Relaxed point defects in Gd3Y5O12 (P1)

Each is one defect in a periodic cell, named by the atoms that it adds and removes. Nearby atoms may have rearranged, and its site needn't be the most stable one. Unless it was free, the lattice is the bulk crystal's, which may come from another functional.

One interstitial He atom (Gd6HeO24Y10, net moment 14 μB), relaxed in r2SCAN with the lattice free:
41
Lattice="9.2524 -0.0009 0.0022 -3.0841 8.7329 0.0004 -6.159 4.3705 7.5651" pbc="T T T"
Gd -3.081 8.734 0.003
O 5.672 4.197 0.057
Y 3.076 7.642 1.38
O 2.638 3.406 1.485
O -0.461 5.046 1.46
O 0.76 7.73 1.522
Y 3.499 1.227 1.64
Gd -2.69 5.589 1.634
O -1.807 9.521 1.744
O 5.835 1.127 1.799
O 5.29 7.506 1.808
Gd 0.407 2.983 1.889
O 5.562 4.275 3.217
Gd 0.408 6.265 3.282
O 2.769 6.446 3.281
Y 3.304 4.229 3.499
Y -2.904 8.583 3.543
O -3.951 10.615 3.467
O -1.835 6.566 3.615
O 0.76 10.726 3.738
Y 3.085 10.892 3.775
O 1.017 4.122 3.855
Gd -3.076 5.443 5.189
O 0.764 7.288 5.289
O -1.855 9.646 5.251
Y 3.093 7.202 5.414
O -3.953 7.643 5.354
Y -3.1 11.563 5.425
O 3.95 5.051 5.548
O -6.486 9.438 5.491
O -2.197 3.366 5.583
He -0.623 11.778 5.553
Gd 0.41 9.513 5.656
O 0.827 4.234 7.005
O -2.063 6.179 7.096
Y -2.683 8.441 7.061
O -8.192 11.085 7.238
Y 0.202 6.396 7.323
Y -5.945 10.755 7.305
O -3.673 10.443 7.392
O -6.776 6.638 7.533
